Relaxed structures: CoNb6

A uniaxial stress strained CoNb6 along [001]. Positive strain is tensile. The atoms and the rest of the lattice relaxed, so that the only stress is the imposed one.

CoNb6 (I4/mmm), -0.75% uniaxial strain along [001], relaxed in r2SCAN (VASP):
{"group": "I4/mmm", "cell": {"a": 3.257, "c": 22.148}, "sites": [["Co", "2a", 0, 0, 0], ["Nb", "4e", 0, 0, 0.1387], ["Nb", "4e", 0, 0, 0.2887], ["Nb", "4e", 0, 0, 0.4354]]}

CoNb6 (I4/mmm), -0.75% uniaxial strain along [001], relaxed in PBEsol (VASP):
{"group": "I4/mmm", "cell": {"a": 3.232, "c": 21.895}, "sites": [["Co", "2a", 0, 0, 0], ["Nb", "4e", 0, 0, 0.1387], ["Nb", "4e", 0, 0, 0.2887], ["Nb", "4e", 0, 0, 0.4353]]}

CoNb6 (I4/mmm), +0.75% uniaxial strain along [001], relaxed in r2SCAN (VASP):
{"group": "I4/mmm", "cell": {"a": 3.242, "c": 22.483}, "sites": [["Co", "2a", 0, 0, 0], ["Nb", "4e", 0, 0, 0.1387], ["Nb", "4e", 0, 0, 0.2886], ["Nb", "4e", 0, 0, 0.4353]]}

CoNb6 (I4/mmm), +0.75% uniaxial strain along [001], relaxed in PBEsol (VASP):
{"group": "I4/mmm", "cell": {"a": 3.217, "c": 22.226}, "sites": [["Co", "2a", 0, 0, 0], ["Nb", "4e", 0, 0, 0.1387], ["Nb", "4e", 0, 0, 0.2886], ["Nb", "4e", 0, 0, 0.4353]]}

CoNb6 (I4/mmm), +1.5% uniaxial strain along [001], relaxed in r2SCAN (VASP):
{"group": "I4/mmm", "cell": {"a": 3.234, "c": 22.65}, "sites": [["Co", "2a", 0, 0, 0], ["Nb", "4e", 0, 0, 0.1387], ["Nb", "4e", 0, 0, 0.2885], ["Nb", "4e", 0, 0, 0.4352]]}

CoNb6 (I4/mmm), +1.5% uniaxial strain along [001], relaxed in PBEsol (VASP):
{"group": "I4/mmm", "cell": {"a": 3.209, "c": 22.392}, "sites": [["Co", "2a", 0, 0, 0], ["Nb", "4e", 0, 0, 0.1387], ["Nb", "4e", 0, 0, 0.2886], ["Nb", "4e", 0, 0, 0.4352]]}

CoNb6 (I4/mmm), +1.5% uniaxial strain along [001], other dimensions held, relaxed in r2SCAN (VASP):
{"group": "I4/mmm", "cell": {"a": 3.249, "c": 22.65}, "sites": [["Co", "2a", 0, 0, 0], ["Nb", "4e", 0, 0, 0.1387], ["Nb", "4e", 0, 0, 0.2886], ["Nb", "4e", 0, 0, 0.4352]]}

CoNb6 (I4/mmm), +1.5% uniaxial strain along [001], other dimensions held, relaxed in PBEsol (VASP):
{"group": "I4/mmm", "cell": {"a": 3.225, "c": 22.392}, "sites": [["Co", "2a", 0, 0, 0], ["Nb", "4e", 0, 0, 0.1387], ["Nb", "4e", 0, 0, 0.2886], ["Nb", "4e", 0, 0, 0.4352]]}
